Relaxed structures from a DFT study of an O vacancy holding one H in amorphous In-Ga-Zn oxide (In:Ga:Zn = 2:1:1)

They can include metastable forms and reference structures, such as a clean host or a free molecule. Learned potentials proposed many of the starting structures, and made any amorphous part.

A periodic cell (Ga18HIn36O98Zn18, charge +1), relaxed in r2SCAN:
171
Lattice="12.999 0 0 0 12.999 0 0 0 12.999" pbc="T T T"
O 7.64 7.269 0.03
O 4.334 7.608 0.011
Zn 0.918 1.007 0.077
In 7.5 9.318 0.055
In 10.368 4.64 0.241
In 6.522 0.487 0.263
O 1.503 2.793 0.353
O 9.575 9.521 0.367
O 7.849 11.814 0.376
O 0.595 10.204 0.493
In 0.56 4.636 0.783
O 8.432 4.889 0.787
O 10.822 12.289 0.789
In 3.53 2.821 0.894
In 6.616 3.712 0.907
In 10.536 1.321 0.951
In 2.226 11.491 0.966
In 12.984 8.12 1.114
O 4.693 4.528 1.199
O 5.291 1.709 1.392
O 11.76 3.28 1.403
O 12.198 6.139 1.482
Ga 8.04 6.505 1.647
O 8.464 1.031 1.733
Zn 5.471 10.771 1.727
O 0.687 12.803 1.68
Zn 3.73 8.029 1.784
In 12.183 11.193 1.896
O 1.857 7.724 1.968
O 3.791 11.832 2.183
Ga 8.295 12.165 2.176
O 7.505 9.069 2.335
O 9.634 6.955 2.409
In 9.651 9.095 2.433
O 11.768 9.174 2.399
O 1.666 4.789 2.693
O 6.531 12.084 2.756
O 2.964 1.987 2.862
O 7.338 3.78 2.906
O 6.657 6.504 2.888
O 4.777 9.208 2.888
Zn 4.728 0.765 3.086
O 10.916 1.314 3.067
O 9.576 11.239 3.105
Zn 1.401 0.731 3.192
Ga 11.832 2.904 3.223
In 11.298 6.256 3.403
Ga 1.75 6.547 3.383
Ga 6.294 8.287 3.524
In 8.157 2.019 3.578
Ga 2.077 3.365 3.776
Zn 3.731 10.843 3.883
O 0.442 2.401 4.036
O 11.09 4.312 4.047
O 12.426 11.325 4.035
Ga 6.985 5.11 4.114
O 0.145 6.808 4.217
O 6.208 1.486 4.336
O 3.247 6.859 4.365
In 10.774 12.749 4.458
O 9.821 8.848 4.585
O 8.62 0.18 4.688
O 1.886 12.795 4.724
O 4.48 12.425 4.776
O 2.567 9.748 4.873
Zn 11.499 9.76 4.988
Zn 8.896 10.55 4.986
In 6.536 12.426 5.011
O 9.078 2.837 5.286
O 5.638 4.595 5.266
O 8.242 5.788 5.316
O 5.902 7.873 5.289
O 7.066 10.413 5.317
O 2.798 3.772 5.364
Zn 3.871 5.373 5.4
In 1.078 11.051 5.488
Zn 5.555 2.703 5.675
O 10.953 6.461 5.751
Zn 9.232 7.461 5.783
In 3.743 8.308 5.902
Ga 3.211 0.166 5.997
Zn 0.041 1.962 5.982
In 10.219 4.438 5.991
Ga 12.713 7.07 5.997
O 10.418 11.237 5.955
O 11.673 0.627 6.143
O 12.764 8.902 6.151
In 8.482 1.326 6.524
Zn 6.743 6.531 6.501
O 4.296 1.525 6.754
Ga 6.721 9.504 6.875
O 1.566 1.337 6.97
O 11.988 3.37 7.047
Zn 2.755 2.821 7.054
O 3.841 6.425 7.137
O 7.032 12.834 7.096
O 0.744 6.161 7.164
O 7.982 8.105 7.242
O 2.72 11.806 7.156
O 6.869 2.512 7.26
O 4.95 9.399 7.267
O 0.039 11.383 7.313
Ga 11.284 12.171 7.392
O 9.181 4.5 7.8
O 2.364 8.846 7.779
O 9.771 0.545 7.918
Zn 0.522 9.513 7.854
O 6.414 5.448 8.044
Zn 11.254 1.91 8.164
Ga 7.463 3.97 8.158
In 5.671 0.971 8.424
O 2.565 4.137 8.456
In 0.112 4.633 8.454
In 2.277 6.906 8.509
In 3.644 10.436 8.524
O 7.309 10.357 8.52
In 1.29 12.853 8.473
In 4.538 4.873 8.554
O 10.343 11.003 8.669
In 8.48 12.093 8.718
O 12.224 0.291 9.013
O 11.313 5.446 9.193
O 4.985 2.873 9.323
O 4.771 12.132 9.278
In 8.347 8.729 9.378
Ga 9.748 4.501 9.588
O 12.874 9.104 9.582
O 10.468 2.739 9.788
Ga 11.251 9.886 9.784
O 1.951 11.252 9.821
O 7.286 0.397 9.873
O 2.435 0.971 9.908
O 0.52 3.179 9.904
O 7.914 3.617 9.933
O 0.88 6.242 9.897
Zn 5.331 7.612 9.966
O 3.994 6.258 10.076
O 10.251 8.382 10.11
In 2.577 2.971 10.269
O 7.165 7.301 10.265
O 4.852 9.475 10.286
In 11.56 6.768 10.715
In 6.203 11.234 10.653
Ga 11.627 12.847 10.7
In 8.684 1.822 10.855
Zn 5.901 3.248 10.984
In 3.383 12.507 10.98
O 9.789 12.957 10.974
O 8.04 10.26 11.074
In 11.994 2.924 11.235
O 9.5 5.591 11.199
O 2.414 8.425 11.162
O 11.782 11.039 11.198
In 0.954 9.961 11.258
Ga 1.482 6.894 11.5
Ga 7.719 6.096 11.59
O 3.903 3.407 11.793
O 6.257 4.996 11.903
O 5.247 12.653 11.895
O 12.367 0.997 11.962
O 12.86 7.774 12.042
Ga 4.046 9.17 12.001
O 12.091 4.85 12.073
O 2.985 10.735 12.218
O 7.072 2.272 12.29
In 9.673 11.284 12.297
O 10.041 2.635 12.419
In 4.214 5.579 12.393
O 2.068 5.637 12.648
H 2.367 0.217 12.656
O 5.574 10.042 12.913

A periodic cell (Ga18HIn36O98Zn18, charge +1), relaxed in HSE06:
171
Lattice="12.999 0 0 0 12.999 0 0 0 12.999" pbc="T T T"
O 7.663 7.271 0.032
Zn 0.911 1.021 0.088
In 7.485 9.312 0.054
In 6.497 0.489 0.226
In 10.318 4.54 0.247
O 1.491 2.814 0.367
O 9.531 9.555 0.371
O 7.848 11.876 0.381
O 0.627 10.217 0.459
In 0.563 4.659 0.787
O 8.429 4.885 0.828
O 10.844 12.291 0.78
In 3.521 2.813 0.874
In 6.603 3.731 0.899
In 2.247 11.517 0.933
In 10.519 1.3 0.995
In 0.019 8.133 1.09
O 4.677 4.513 1.156
O 5.266 1.682 1.36
O 11.727 3.282 1.422
O 12.278 6.17 1.511
Ga 8.065 6.526 1.655
O 0.712 12.796 1.681
O 8.49 1.048 1.784
Zn 3.741 8.019 1.759
Zn 5.473 10.759 1.75
In 12.211 11.204 1.879
O 1.867 7.747 1.985
O 3.78 11.806 2.188
Ga 8.283 12.186 2.187
O 7.521 9.042 2.343
O 11.769 9.205 2.311
O 9.666 6.965 2.404
In 9.668 9.106 2.423
O 1.671 4.807 2.705
O 2.961 1.999 2.841
O 6.531 12.078 2.773
O 7.288 3.768 2.903
O 6.67 6.501 2.881
O 4.78 9.185 2.895
Zn 4.725 0.744 3.067
O 11.004 1.269 3.066
O 9.564 11.246 3.098
Zn 1.403 0.748 3.199
Ga 11.84 2.895 3.233
In 11.318 6.231 3.38
Ga 1.731 6.567 3.391
Ga 6.298 8.274 3.524
In 8.105 2.025 3.592
Ga 2.089 3.376 3.768
Zn 3.735 10.82 3.885
O 0.454 2.422 4.045
O 11.098 4.307 4.05
O 12.426 11.31 4.032
Ga 6.972 5.11 4.107
O 0.126 6.824 4.223
O 6.184 1.472 4.336
O 3.205 6.865 4.412
In 10.772 12.739 4.458
O 9.835 8.853 4.573
O 8.615 0.188 4.684
O 1.897 12.823 4.737
O 4.489 12.4 4.783
O 2.562 9.768 4.911
Zn 11.497 9.771 5.038
Zn 8.898 10.547 4.956
In 6.537 12.425 5.016
O 9.083 2.829 5.262
O 5.637 4.599 5.261
O 8.232 5.789 5.303
O 5.904 7.877 5.291
O 7.076 10.428 5.34
O 2.835 3.747 5.351
Zn 3.866 5.373 5.41
In 1.078 11.089 5.472
Zn 5.548 2.704 5.673
O 10.937 6.436 5.756
Zn 9.235 7.46 5.767
In 3.743 8.313 5.909
Ga 3.238 0.15 5.999
Zn 0.035 1.969 5.993
In 10.206 4.429 5.98
Ga 12.686 7.052 6.001
O 10.409 11.249 5.958
O 11.673 0.62 6.132
O 12.727 8.869 6.195
In 8.5 1.324 6.508
Zn 6.751 6.523 6.506
O 4.305 1.508 6.76
Ga 6.721 9.499 6.873
O 1.549 1.349 6.995
Zn 2.758 2.811 7.049
O 11.97 3.376 7.068
O 0.726 6.12 7.143
O 7.05 12.84 7.088
O 6.894 2.503 7.232
O 3.861 6.419 7.153
O 7.982 8.11 7.245
O 2.722 11.818 7.165
O 4.951 9.402 7.266
O 0.051 11.386 7.289
Ga 11.297 12.176 7.388
O 9.187 4.466 7.795
O 2.377 8.83 7.791
Zn 0.535 9.514 7.85
O 9.772 0.555 7.906
O 6.423 5.423 8.042
Zn 11.256 1.906 8.181
Ga 7.463 3.945 8.161
In 5.699 0.974 8.408
In 2.273 6.871 8.45
O 2.621 4.113 8.465
In 0.056 4.665 8.477
In 3.644 10.442 8.508
O 7.32 10.361 8.522
In 1.294 12.859 8.47
In 4.56 4.87 8.591
O 10.349 11.016 8.67
In 8.489 12.096 8.683
O 12.227 0.274 9.01
O 5.068 2.872 9.305
O 11.287 5.47 9.253
O 4.782 12.135 9.252
In 8.341 8.738 9.379
Ga 9.74 4.478 9.586
O 12.889 9.173 9.593
O 7.307 0.389 9.849
O 10.482 2.736 9.813
Ga 11.251 9.899 9.794
O 1.972 11.269 9.808
O 2.425 0.978 9.922
O 0.505 3.222 9.91
O 7.946 3.598 9.929
O 0.934 6.227 9.851
Zn 5.326 7.627 9.975
O 4.026 6.245 10.103
O 10.237 8.401 10.107
In 2.542 2.977 10.262
O 7.166 7.316 10.264
O 4.842 9.485 10.29
In 6.209 11.231 10.607
Ga 11.62 12.845 10.699
In 11.415 6.748 10.82
In 8.684 1.804 10.856
In 3.404 12.516 10.95
Zn 5.896 3.244 10.998
O 9.789 12.962 10.983
O 8.015 10.263 11.086
In 12.001 2.916 11.246
O 9.471 5.585 11.212
O 2.381 8.442 11.227
In 0.974 9.997 11.242
O 11.754 11.048 11.209
Ga 1.441 6.898 11.463
Ga 7.694 6.112 11.589
O 3.878 3.403 11.766
O 12.402 0.998 11.923
O 6.256 4.995 11.911
O 5.264 12.635 11.853
O 12.806 7.72 12.032
Ga 4.041 9.182 12.005
O 12.034 4.82 12.112
O 3.008 10.769 12.195
O 7.076 2.274 12.299
In 9.654 11.305 12.308
O 10.033 2.575 12.435
In 4.187 5.579 12.366
O 2.043 5.652 12.623
H 2.398 0.239 12.67
O 5.57 10.025 12.947
O 4.339 7.6 12.986

A periodic cell (Ga18In36O99Zn18), relaxed in r2SCAN:
171
Lattice="12.999 0 0 0 12.999 0 0 0 12.999" pbc="T T T"
O 1.391 2.946 0.006
O 7.569 7.286 0.025
In 7.47 9.341 0.048
O 5.519 9.984 0.041
Zn 0.836 1.103 0.092
In 6.553 0.421 0.229
In 10.236 4.62 0.288
O 9.561 9.465 0.325
O 7.866 11.739 0.39
O 0.683 10.271 0.485
In 3.464 2.509 0.647
In 0.546 4.698 0.784
O 8.293 4.894 0.784
O 10.798 12.239 0.807
In 10.554 1.28 0.929
In 6.5 3.662 0.911
In 2.343 11.701 0.909
O 4.524 4.327 1.11
In 0.085 8.177 1.094
O 5.335 1.633 1.367
O 11.726 3.337 1.409
O 12.325 6.233 1.539
Ga 7.977 6.547 1.65
O 8.484 0.98 1.709
O 0.663 12.856 1.659
Zn 3.795 8.047 1.764
Zn 5.478 10.748 1.805
In 12.256 11.204 1.86
O 1.923 7.763 2.001
Ga 8.34 12.12 2.173
O 9.67 6.871 2.291
O 3.838 11.844 2.272
O 7.557 8.946 2.355
In 9.703 9.039 2.376
O 11.805 9.194 2.353
O 2.898 1.962 2.734
O 1.648 4.808 2.707
O 6.595 12.007 2.789
O 7.254 3.743 2.897
O 6.612 6.481 2.914
Zn 4.677 0.701 3.033
O 11.01 1.272 3.011
O 4.801 9.177 2.964
O 9.599 11.173 3.103
Zn 1.337 0.747 3.209
Ga 11.82 2.914 3.221
In 11.325 6.265 3.392
Ga 1.748 6.567 3.39
In 8.066 1.972 3.525
Ga 6.324 8.273 3.589
Ga 2.123 3.356 3.716
Zn 3.721 10.795 3.928
O 0.448 2.433 4.028
O 12.462 11.312 4.018
O 11.111 4.333 4.059
Ga 6.976 5.08 4.112
O 0.148 6.854 4.239
O 6.133 1.423 4.286
O 3.235 6.834 4.41
In 10.78 12.717 4.402
O 9.886 8.774 4.535
O 8.626 0.162 4.619
O 1.941 12.792 4.687
O 2.528 9.715 4.901
Zn 11.539 9.747 4.945
Zn 8.927 10.468 4.949
O 4.514 12.315 4.867
In 6.566 12.369 4.986
O 9.121 2.797 5.148
O 2.875 3.675 5.326
O 5.647 4.589 5.284
O 8.265 5.771 5.281
O 7.1 10.338 5.293
Zn 3.856 5.334 5.42
O 5.944 7.855 5.363
In 1.09 11.088 5.492
Zn 5.527 2.677 5.622
O 10.946 6.432 5.791
Zn 9.26 7.457 5.805
In 3.715 8.283 5.937
O 10.419 11.217 5.923
Ga 3.239 0.145 5.993
Zn 0.008 1.992 5.97
In 10.13 4.431 5.97
Ga 12.694 7.067 6.014
O 11.689 0.601 6.068
O 12.715 8.889 6.199
In 8.571 1.322 6.452
Zn 6.782 6.446 6.524
O 4.294 1.511 6.754
Ga 6.702 9.415 6.833
O 1.535 1.343 6.936
O 11.932 3.368 7.046
O 7.117 12.792 7.033
O 6.929 2.448 7.106
Zn 2.74 2.805 7.09
O 3.804 6.389 7.146
O 2.689 11.8 7.144
O 0.74 6.133 7.152
O 8.016 8.072 7.252
O 4.933 9.398 7.274
O 0.042 11.404 7.306
Ga 11.298 12.179 7.346
O 9.075 4.35 7.775
O 2.36 8.837 7.801
Zn 0.526 9.532 7.848
O 9.824 0.543 7.879
O 6.402 5.422 8.065
Zn 11.272 1.935 8.228
Ga 7.301 3.835 8.235
In 5.728 0.95 8.331
In 12.98 4.688 8.444
O 2.574 4.072 8.531
In 2.255 6.888 8.519
O 7.303 10.33 8.495
In 3.623 10.457 8.532
In 1.302 12.893 8.472
In 4.509 4.873 8.601
O 10.371 11.007 8.649
In 8.51 12.068 8.615
O 12.235 0.31 9.026
O 5.388 2.978 9.145
O 11.196 5.495 9.2
O 4.776 12.166 9.197
In 8.341 8.706 9.386
Ga 9.664 4.482 9.555
O 12.926 9.195 9.6
O 7.328 0.382 9.773
O 2.503 1.061 9.808
O 10.434 2.735 9.821
Ga 11.274 9.894 9.783
O 1.983 11.339 9.832
O 0.328 3.188 9.856
O 0.834 6.229 9.88
O 7.934 3.628 9.986
Zn 5.294 7.623 9.993
O 3.938 6.294 10.067
O 10.257 8.401 10.103
O 7.13 7.297 10.262
O 4.85 9.495 10.299
In 2.299 3.009 10.404
In 6.242 11.229 10.481
Ga 11.591 12.866 10.691
In 11.415 6.731 10.828
In 8.656 1.802 10.853
Zn 5.881 3.242 10.983
In 3.439 12.634 10.996
O 9.762 12.954 10.998
O 8.027 10.231 11.061
O 9.43 5.605 11.222
O 2.392 8.471 11.171
O 11.755 11.063 11.205
In 11.91 2.971 11.313
In 0.999 10.058 11.271
Ga 1.416 6.958 11.457
O 3.899 3.388 11.624
Ga 7.645 6.091 11.609
O 5.37 12.574 11.804
O 6.179 4.998 11.905
O 12.274 1.016 11.99
O 12.801 7.797 12.033
Ga 4.037 9.202 12.024
O 11.959 4.914 12.121
O 3.015 10.788 12.193
O 7.041 2.237 12.269
In 9.685 11.242 12.281
In 4.128 5.536 12.403
O 9.98 2.634 12.459
O 2.01 5.701 12.602
O 2.703 0.54 12.822
O 4.311 7.581 12.982

A periodic cell (Ga18HIn36O98Zn18, net moment 1 μB), relaxed in r2SCAN:
171
Lattice="12.999 0 0 0 12.999 0 0 0 12.999" pbc="T T T"
O 4.496 7.523 0.051
In 6.641 0.486 0.197
O 9.736 9.514 0.308
O 7.926 11.785 0.334
O 0.693 10.351 0.455
Zn 0.526 1.492 0.555
In 3.53 2.642 0.646
O 3.623 10.081 0.645
In 2.442 11.768 0.726
In 0.586 4.713 0.761
O 10.889 12.325 0.838
In 6.539 3.707 0.912
In 10.472 1.341 0.978
O 4.583 4.404 1.095
O 8.31 4.865 1.077
In 0.079 8.224 1.143
O 5.414 1.724 1.299
O 12.241 2.916 1.377
O 12.416 6.243 1.543
Zn 5.452 10.621 1.483
O 8.409 0.956 1.733
Ga 7.977 6.663 1.699
Zn 3.657 8.283 1.677
O 0.828 12.945 1.66
In 12.381 11.318 1.861
O 1.888 7.748 2.031
O 9.755 6.909 2.207
Ga 8.238 12.07 2.163
O 7.615 8.714 2.25
In 9.76 9.059 2.369
O 11.873 9.31 2.438
O 3.506 12.204 2.544
O 6.433 11.931 2.635
O 2.957 2.062 2.696
O 1.668 4.762 2.718
Zn 4.774 0.744 2.867
O 6.57 6.451 2.927
O 4.878 9.24 2.927
O 7.046 3.614 2.974
O 10.874 1.299 3.067
O 9.507 11.145 3.096
Zn 1.91 0.454 3.203
Ga 11.945 2.805 3.218
In 11.327 6.169 3.335
Ga 1.748 6.524 3.385
In 8.002 1.924 3.562
Ga 6.307 8.248 3.575
Ga 2.099 3.31 3.773
Zn 3.813 10.707 3.834
O 11.031 4.217 3.883
O 12.555 11.411 4.018
O 0.482 2.408 4.145
Ga 6.917 5.034 4.093
O 0.133 6.781 4.228
O 5.997 1.27 4.318
In 10.742 12.692 4.389
O 3.179 6.819 4.474
O 9.946 8.728 4.503
O 8.543 0.101 4.621
Zn 11.661 9.701 4.774
O 1.978 0.015 5.027
O 2.542 9.763 4.952
Zn 8.974 10.363 5.022
In 6.564 12.256 4.984
O 9.046 2.727 5.173
O 8.237 5.73 5.218
O 5.636 4.574 5.343
O 7.133 10.23 5.266
O 4.615 11.769 5.268
O 2.953 3.573 5.363
Zn 3.825 5.298 5.436
O 5.888 7.877 5.381
In 1.128 11.172 5.535
Zn 5.429 2.635 5.611
O 10.934 6.324 5.711
Zn 9.274 7.383 5.724
In 10.114 4.348 5.89
O 10.483 11.158 5.857
Zn 0.009 1.874 5.959
Ga 12.653 7.008 5.987
In 3.658 8.259 6.001
O 11.602 0.569 6.098
Ga 3.48 12.915 6.11
O 12.666 8.826 6.179
In 8.531 1.249 6.485
Zn 6.771 6.373 6.492
O 4.255 1.426 6.828
Ga 6.666 9.29 6.797
O 11.798 3.323 6.989
O 6.874 2.406 7.069
Zn 2.706 2.743 7.145
O 3.759 6.344 7.14
O 7.079 12.747 7.07
O 0.672 6.09 7.177
O 8.045 7.977 7.177
O 0.04 11.392 7.335
Ga 11.261 12.118 7.338
O 1.217 1.621 7.376
O 2.669 11.819 7.365
O 4.985 9.026 7.619
O 9.025 4.386 7.703
Zn 0.477 9.489 7.805
O 9.757 0.475 7.933
O 2.326 8.826 7.85
O 6.381 5.429 8.097
Zn 11.239 1.862 8.202
Ga 7.267 3.819 8.155
In 12.941 4.532 8.33
In 5.74 0.927 8.389
O 7.286 10.24 8.395
In 2.205 6.814 8.501
O 2.539 4.111 8.584
O 10.304 10.938 8.58
In 1.261 12.936 8.587
In 4.483 4.887 8.663
In 3.598 10.43 8.667
In 8.426 11.982 8.67
O 12.186 0.266 9.057
O 5.347 2.959 9.118
O 11.225 5.466 9.14
In 8.408 8.689 9.246
O 4.786 12.182 9.329
Zn 5.212 7.877 9.443
Ga 9.653 4.485 9.454
O 12.855 9.181 9.574
O 10.436 2.753 9.806
Ga 11.203 9.912 9.768
O 7.305 0.314 9.88
O 0.292 3.306 9.939
O 7.906 3.541 9.882
O 2.435 1.121 9.964
O 0.806 6.387 9.98
O 3.923 6.469 9.983
O 10.275 8.352 10.081
O 1.995 11.346 10.08
O 6.988 7.525 10.192
O 4.726 9.607 10.346
In 2.238 3.096 10.52
In 11.704 6.816 10.609
In 6.228 11.185 10.714
In 8.678 1.811 10.808
Ga 11.653 12.943 10.771
Zn 5.927 3.261 10.93
O 8.228 10.35 10.906
O 9.261 5.589 11.028
In 3.433 12.723 11.026
O 9.835 0.073 11.105
O 11.727 11.087 11.178
In 0.794 10.039 11.312
In 11.86 3.026 11.354
Ga 7.511 6.2 11.361
O 2.42 8.68 11.412
Ga 1.531 7.09 11.53
O 3.962 3.488 11.578
O 6.215 5.017 11.832
O 12.376 1.099 12.002
O 5.238 12.52 12.032
O 11.863 5.008 12.136
O 12.865 7.923 12.058
Ga 4.193 9.092 12.106
O 7.097 2.283 12.232
In 9.758 11.338 12.315
In 4.198 5.587 12.376
O 9.986 2.751 12.525
O 2.06 5.741 12.591
O 5.919 9.955 12.653
O 1.511 2.995 12.836
In 7.76 9.194 12.804
In 9.961 4.877 12.95
O 7.833 7.169 12.908
H 3.015 0.816 12.98

A periodic cell (Ga18HIn36O98Zn18, net moment 1 μB), relaxed in HSE06:
171
Lattice="12.999 0 0 0 12.999 0 0 0 12.999" pbc="T T T"
O 4.475 7.51 0.033
In 6.628 0.501 0.149
O 9.693 9.562 0.324
O 7.927 11.852 0.322
O 0.693 10.349 0.425
Zn 0.526 1.475 0.558
O 3.62 10.064 0.626
In 3.526 2.624 0.663
In 2.435 11.741 0.701
In 0.594 4.713 0.76
O 10.914 12.351 0.833
In 10.463 1.346 1.033
In 6.551 3.676 0.952
O 8.297 4.879 1.036
O 4.609 4.371 1.089
In 0.07 8.217 1.122
O 5.426 1.704 1.301
O 12.211 2.869 1.393
O 12.431 6.235 1.534
Zn 5.441 10.598 1.471
Ga 7.993 6.671 1.687
Zn 3.633 8.279 1.657
O 0.846 12.911 1.656
O 8.421 0.973 1.777
In 12.388 11.311 1.85
O 1.862 7.767 2.041
O 9.748 6.931 2.245
Ga 8.212 12.096 2.158
O 7.614 8.704 2.263
In 9.754 9.074 2.375
O 11.851 9.323 2.35
O 3.522 12.172 2.508
O 6.406 11.949 2.61
O 2.903 2.092 2.668
O 1.655 4.782 2.719
Zn 4.919 0.593 2.829
O 6.58 6.432 2.908
O 4.872 9.224 2.913
O 7.118 3.611 2.981
O 10.866 1.292 3.112
O 9.473 11.163 3.089
Zn 1.995 0.437 3.165
Ga 11.929 2.805 3.234
In 11.329 6.146 3.304
Ga 1.723 6.538 3.388
In 8.036 1.918 3.604
Ga 6.291 8.218 3.552
Ga 2.071 3.319 3.768
Zn 3.831 10.696 3.842
O 11.003 4.22 3.877
O 12.529 11.377 4.022
Ga 6.922 5.031 4.087
O 0.451 2.465 4.183
O 0.103 6.769 4.228
O 6.043 1.265 4.321
In 10.747 12.688 4.417
O 3.147 6.832 4.484
O 9.933 8.757 4.51
O 8.553 0.096 4.678
Zn 11.619 9.723 4.885
O 1.986 -0.001 4.996
O 2.558 9.781 4.984
Zn 8.954 10.395 4.99
In 6.575 12.288 5.069
O 9.071 2.715 5.209
O 8.224 5.732 5.221
O 4.616 11.833 5.222
O 2.938 3.583 5.348
O 5.627 4.563 5.308
O 7.125 10.278 5.31
Zn 3.82 5.3 5.418
O 5.89 7.889 5.364
In 1.127 11.185 5.509
Zn 5.439 2.628 5.604
O 10.92 6.311 5.727
Zn 9.272 7.384 5.709
In 10.109 4.352 5.899
O 10.467 11.169 5.881
Zn 12.993 1.889 5.981
Ga 12.638 6.983 5.989
In 3.658 8.255 6.007
O 11.603 0.562 6.118
Ga 3.467 12.929 6.106
O 12.654 8.791 6.212
In 8.537 1.257 6.521
Zn 6.776 6.383 6.492
O 4.268 1.423 6.826
Ga 6.673 9.301 6.807
O 11.79 3.329 7.019
O 6.878 2.406 7.073
Zn 2.707 2.748 7.126
O 3.759 6.344 7.127
O 7.081 12.766 7.119
O 0.662 6.071 7.182
O 8.04 7.985 7.176
O 0.054 11.379 7.306
O 1.243 1.591 7.354
O 2.685 11.826 7.365
Ga 11.277 12.12 7.357
O 4.987 9.045 7.606
O 9.025 4.381 7.711
Zn 0.492 9.485 7.811
O 2.34 8.817 7.858
O 9.753 0.483 7.956
O 6.376 5.412 8.082
Zn 11.236 1.855 8.223
Ga 7.265 3.81 8.166
In 12.905 4.552 8.348
In 5.739 0.935 8.407
O 7.315 10.246 8.4
In 2.209 6.803 8.482
O 2.583 4.092 8.584
O 10.311 10.953 8.597
In 1.275 12.93 8.578
In 4.492 4.893 8.666
In 3.6 10.436 8.661
In 8.436 11.99 8.703
O 12.2 0.24 9.046
O 5.366 2.961 9.128
O 11.209 5.485 9.16
In 8.411 8.691 9.239
O 4.79 12.183 9.333
Zn 5.206 7.885 9.436
Ga 9.65 4.479 9.456
O 12.851 9.208 9.582
O 10.458 2.766 9.828
Ga 11.198 9.919 9.784
O 7.312 0.318 9.898
O 0.316 3.35 9.948
O 7.924 3.51 9.878
O 3.908 6.484 9.94
O 2.437 1.109 9.963
O 0.804 6.41 9.961
O 10.272 8.356 10.073
O 1.997 11.342 10.06
O 6.993 7.538 10.176
O 4.72 9.613 10.343
In 2.258 3.081 10.499
In 11.71 6.824 10.612
In 6.217 11.181 10.716
In 8.695 1.802 10.812
Ga 11.665 12.933 10.767
Zn 5.929 3.273 10.944
O 8.214 10.367 10.912
O 9.224 5.577 11.016
In 3.421 12.711 11.024
O 9.849 0.068 11.087
O 11.719 11.086 11.191
In 0.805 10.043 11.299
In 11.895 3.009 11.359
Ga 7.49 6.217 11.358
O 2.411 8.68 11.407
Ga 1.537 7.087 11.512
O 3.945 3.489 11.588
O 6.185 5.045 11.793
O 12.437 1.093 11.95
O 5.233 12.52 12.014
O 11.828 4.978 12.141
O 12.864 7.898 12.051
Ga 4.186 9.083 12.096
O 7.113 2.302 12.245
In 9.754 11.37 12.331
In 4.193 5.564 12.404
O 9.997 2.696 12.526
O 2.062 5.751 12.588
O 5.924 9.948 12.646
In 7.761 9.198 12.777
O 1.498 3.007 12.863
In 9.915 4.803 12.884
O 7.832 7.185 12.898
H 3.024 0.842 12.966
